Relaxed structures from a DFT study of interstitial H in amorphous In-Ga-Zn oxide (In:Ga:Zn = 3:1:1)

They can include metastable forms and reference structures, such as a clean host or a free molecule. Learned potentials proposed many of the starting structures, and made any amorphous part.

A periodic cell (Ga14HIn42O98Zn14, charge -1), relaxed in HSE06:
169
Lattice="13.0419 0 0 0 13.0419 0 0 0 13.0419" pbc="T T T"
O 3.013 4.154 0.059
In 7.962 12.562 0.114
O 1.696 7.074 0.275
O 10.001 12.208 0.324
In 6.903 9.63 0.373
O 9.093 9.495 0.695
In 4.969 4.494 0.768
O 4.989 6.592 0.823
O 7.503 4.505 0.92
In 3.341 8.236 0.918
O 11.328 1.421 0.992
In 12.889 6.199 1.02
O 5.664 2.532 1.053
O 11.274 4.617 1.082
O 6.353 11.534 1.08
In 1.42 11.091 1.232
O 1.263 2.413 1.339
Ga 9.421 4.872 1.352
O 3.911 0.6 1.728
O 8.079 0.993 1.771
In 12.396 3.004 1.837
Ga 7.433 2.805 1.905
Zn 2.264 4.033 1.943
In 6.923 6.813 1.862
In 9.995 10.762 2.011
O 9.102 6.568 2.088
O 3.29 10.239 2.066
In 4.74 11.767 2.336
O 6.704 8.806 2.377
Zn 2.107 1.116 2.47
O 9.242 3.36 2.478
O 0.564 4.73 2.517
O 12.909 10.342 2.547
In 10.036 1.224 2.625
O 3.995 4.257 2.701
O 3.218 7.47 2.831
O 1.467 12.457 2.77
O 12.662 7.217 2.887
In 4.714 2.073 3.164
O 10.857 12.353 3.204
O 8.327 11.369 3.361
O 10.346 9.282 3.489
Zn 7.443 0.162 3.586
O 6.609 2.753 3.59
O 6.265 5.874 3.588
Zn 9.71 7.492 3.605
O 5.555 0.126 3.719
O 11.585 2.356 3.669
In 12.826 12.087 3.782
Ga 0.053 5.786 3.939
In 3.522 9.199 3.9
In 4.184 5.965 3.977
In 12.339 9 3.957
O 2.887 1.89 4.058
In 7.122 9.817 4.147
O 5.099 10.542 4.171
Zn 10.355 3.767 4.431
O 9.037 0.794 4.615
O 11.555 5.282 4.773
In 6.691 4.303 4.952
O 1.495 5.764 5.125
In 9.775 11.822 5.083
O 1.979 9.68 5.222
O 8.689 4.05 5.338
Zn 4.979 12.149 5.346
Zn 12.355 1.9 5.449
O 3.75 7.564 5.37
O 0.331 0.167 5.549
O 4.726 4.617 5.547
O 9.578 7.326 5.53
O 11.805 11.035 5.468
O 12.769 7.93 5.663
O 6.741 8.428 5.652
O 0.907 2.808 5.945
O 8.472 10.461 5.925
In 2.353 1.289 6.003
O 3.18 12.434 5.953
In 1.775 7.705 6.09
Zn 8.708 5.743 6.27
O 10.889 2.628 6.438
Ga 1.159 4.507 6.436
In 11.386 6.614 6.443
O 6.424 12.801 6.386
In 8.99 1.782 6.523
Zn 5.049 8.448 6.474
Zn 8.463 8.639 6.572
Ga 2.65 10.814 6.562
O 4.214 2.079 6.758
Ga 12.838 11.864 6.768
O 7.052 2.489 6.946
Ga 4.196 3.911 7.132
O 7.021 5.542 7.145
O 4.257 10.173 7.155
O 9.354 12.827 7.243
Ga 5.753 1.201 7.264
Zn 7.689 11.657 7.272
O 12.778 5.146 7.475
O 10.076 5.444 7.633
O 1.145 10.911 7.611
O 2.489 4.314 7.656
O 1.714 7.297 8.078
O 12.126 12.71 8.195
In 11.212 3.663 8.259
O 4.651 7.735 8.305
O 1.976 1.145 8.405
O 8.366 8.031 8.403
In 7.326 3.92 8.489
O 11.456 7.738 8.552
O 9.271 2.784 8.698
O 5.172 4.2 8.662
In 6.548 6.924 8.672
Zn 1.636 3.046 8.924
O 6.91 10.842 8.859
O 5.439 0.661 8.971
In 13.024 6.434 9.111
In 4.938 9.866 9.125
O 12.771 2.449 9.163
In 10.27 12.53 9.203
O 9.974 10.484 9.297
Ga 0.146 0.593 9.391
In 9.72 6.547 9.4
Ga 2.961 7.618 9.42
In 3.47 0.286 9.623
Zn 1.258 10.515 9.561
Ga 11.163 9.184 9.737
O 7.857 5.634 9.87
O 2.917 9.435 9.902
O 11.382 5.194 9.979
In 8.16 9.551 10.073
O 8.582 0.272 10.173
O 6.303 8.42 10.239
O 1.435 12.428 10.238
O 4.524 11.572 10.342
In 6.568 12.429 10.298
Ga 8.664 2.079 10.361
O 7.014 2.976 10.367
O 12.77 9.634 10.43
In 4.65 3.544 10.533
O 2.426 3.861 10.512
O 1.162 7.071 10.597
O 11.611 0.161 10.742
H 12.338 2.367 10.825
O 3.768 6.661 10.791
O 9.835 8.229 10.782
O 3.974 1.688 11.168
O 9.405 3.115 11.672
O 7.522 10.841 11.654
O 12.329 2.509 11.792
In 7.786 4.539 11.76
O 5.672 4.901 11.79
In 2.19 5.628 11.795
In 5.513 7.211 11.84
Zn 3.562 10.51 11.816
In 11.255 4.309 11.915
Ga 1.51 0.064 12.045
In 0.458 8.468 12.029
O 6.542 0.5 12.058
In 1.487 2.711 12.19
O 0.319 4.813 12.467
O 9.537 5.63 12.506
Ga 11.513 0.154 12.656
O 4.778 9.125 12.678
O 3.037 12.239 12.691
O 1.9 9.699 12.804
In 4.716 0.855 12.911
O 7.382 7.557 12.858
In 9.674 7.716 12.898
O 11.826 7.654 12.96
O 0.119 12.317 13.009

A periodic cell (Ga14In42O98Zn14), relaxed in r2SCAN:
168
Lattice="13.0419 0 0 0 13.0419 0 0 0 13.0419" pbc="T T T"
O 3.052 4.276 0.135
In 7.95 12.546 0.127
O 1.736 7.232 0.193
O 0.045 12.293 0.184
In 6.96 9.612 0.39
O 9.983 12.198 0.466
O 9.136 9.457 0.738
In 5.059 4.423 0.775
O 5.063 6.544 0.814
O 11.293 1.523 0.903
O 7.479 4.435 0.918
O 11.391 4.499 0.911
In 12.931 6.128 0.916
In 3.514 8.068 0.976
O 6.28 11.524 1.039
O 5.632 2.416 1.12
O 1.426 2.299 1.262
Ga 9.543 4.807 1.257
In 1.275 10.874 1.507
O 3.859 0.433 1.787
O 8.095 0.989 1.76
In 12.532 2.933 1.801
Ga 7.449 2.785 1.939
In 7.004 6.754 1.866
O 3.222 10.091 2.013
Zn 2.366 3.921 2.056
O 9.192 6.5 2.058
In 10.057 10.717 2.084
O 6.669 8.764 2.37
In 4.738 11.673 2.401
Zn 2.084 0.963 2.504
O 9.293 3.368 2.463
O 0.638 4.664 2.46
In 10.07 1.224 2.617
O 12.659 10.331 2.616
O 4.1 4.214 2.733
O 12.802 7.176 2.799
O 3.198 7.369 2.867
O 1.456 12.313 2.951
In 4.721 2.004 3.214
O 8.327 11.358 3.347
O 10.876 12.373 3.268
Zn 7.458 0.153 3.553
O 11.658 2.349 3.622
O 6.641 2.7 3.624
O 6.335 5.851 3.609
Zn 9.667 7.369 3.643
O 10.268 9.191 3.57
O 5.588 0.071 3.776
Ga 0.101 5.732 3.879
In 12.271 8.847 3.939
In 3.507 9.137 3.919
O 2.831 1.913 4.006
In 4.234 5.941 4.008
In 12.794 12.059 4.009
In 7.158 9.78 4.144
O 5.087 10.491 4.177
Zn 10.377 3.773 4.377
O 9.011 0.83 4.586
O 11.535 5.338 4.667
In 6.697 4.252 4.998
O 1.528 5.784 5.078
In 9.755 11.878 5.146
O 1.911 9.687 5.166
O 8.721 4.021 5.346
Zn 12.413 1.972 5.423
O 3.754 7.571 5.395
Zn 4.996 12.117 5.407
O 4.751 4.684 5.595
O 9.559 7.308 5.558
O 0.359 0.266 5.667
O 12.748 7.94 5.694
O 6.755 8.396 5.665
O 11.748 11.21 5.704
O 3.145 12.437 5.787
O 0.967 2.877 5.886
O 8.431 10.469 5.932
In 2.398 1.324 6.042
In 1.761 7.716 6.081
O 10.906 2.677 6.338
Zn 8.704 5.726 6.274
Ga 1.218 4.55 6.425
In 11.379 6.594 6.443
In 8.991 1.845 6.476
Zn 5.061 8.482 6.453
Ga 2.586 10.867 6.478
O 4.306 2.155 6.588
Zn 8.476 8.651 6.598
O 6.261 12.769 6.645
O 7.048 2.5 6.963
Ga 12.796 12.113 6.987
O 7.024 5.531 7.141
O 4.199 10.2 7.084
Ga 4.213 3.937 7.157
O 9.322 12.849 7.196
Zn 7.676 11.663 7.28
Ga 5.699 1.277 7.393
O 12.796 5.191 7.404
O 1.141 11.032 7.606
O 2.519 4.395 7.681
O 10.064 5.421 7.652
O 1.707 7.363 8.081
In 11.244 3.672 8.185
O 2.272 1.271 8.319
O 4.652 7.786 8.283
O 8.398 8.02 8.413
In 7.39 3.926 8.503
O 12.114 12.896 8.462
In 6.563 6.938 8.645
O 11.472 7.69 8.564
O 9.313 2.754 8.651
O 5.234 4.155 8.676
Zn 1.672 3.038 8.904
O 6.916 10.854 8.874
O 12.798 2.564 9.038
In 4.947 9.896 9.039
In 0.018 6.383 9.111
O 5.361 1.004 9.198
O 9.954 10.444 9.229
In 10.2 12.486 9.154
Ga 2.975 7.671 9.4
Zn 1.244 10.51 9.447
In 9.766 6.501 9.461
Ga 11.163 9.166 9.686
In 3.37 0.304 9.752
O 7.87 5.631 9.879
O 2.913 9.496 9.92
Ga 12.801 0.913 9.984
O 11.459 5.119 9.997
O 8.527 0.258 10.098
In 8.166 9.537 10.087
O 6.315 8.425 10.23
O 4.548 11.613 10.243
Ga 8.786 2.042 10.327
In 6.548 12.486 10.267
O 1.277 12.564 10.292
O 7.143 2.961 10.433
O 12.761 9.7 10.365
In 4.77 3.356 10.508
O 2.562 3.889 10.468
O 1.195 7.091 10.584
O 3.824 6.726 10.755
O 9.868 8.228 10.795
O 11.299 0.169 10.918
O 3.695 1.729 11.444
O 0.007 1.991 11.611
O 9.65 3.028 11.603
In 11.608 3.85 11.744
In 2.296 5.67 11.739
O 7.536 10.85 11.677
In 7.859 4.516 11.763
O 5.692 4.829 11.773
In 5.595 7.147 11.8
Zn 3.754 10.467 11.78
In 0.448 8.513 11.967
Ga 1.391 12.048 12.038
O 6.532 0.524 12.052
In 1.815 2.782 12.207
O 0.442 4.708 12.374
O 9.518 5.592 12.513
O 3.169 12.229 12.494
O 1.592 10.155 12.569
O 4.78 9.078 12.668
Ga 11.463 0.108 12.776
O 7.417 7.546 12.854
O 11.871 7.638 12.941
In 9.71 7.671 12.91
In 4.728 0.721 12.996
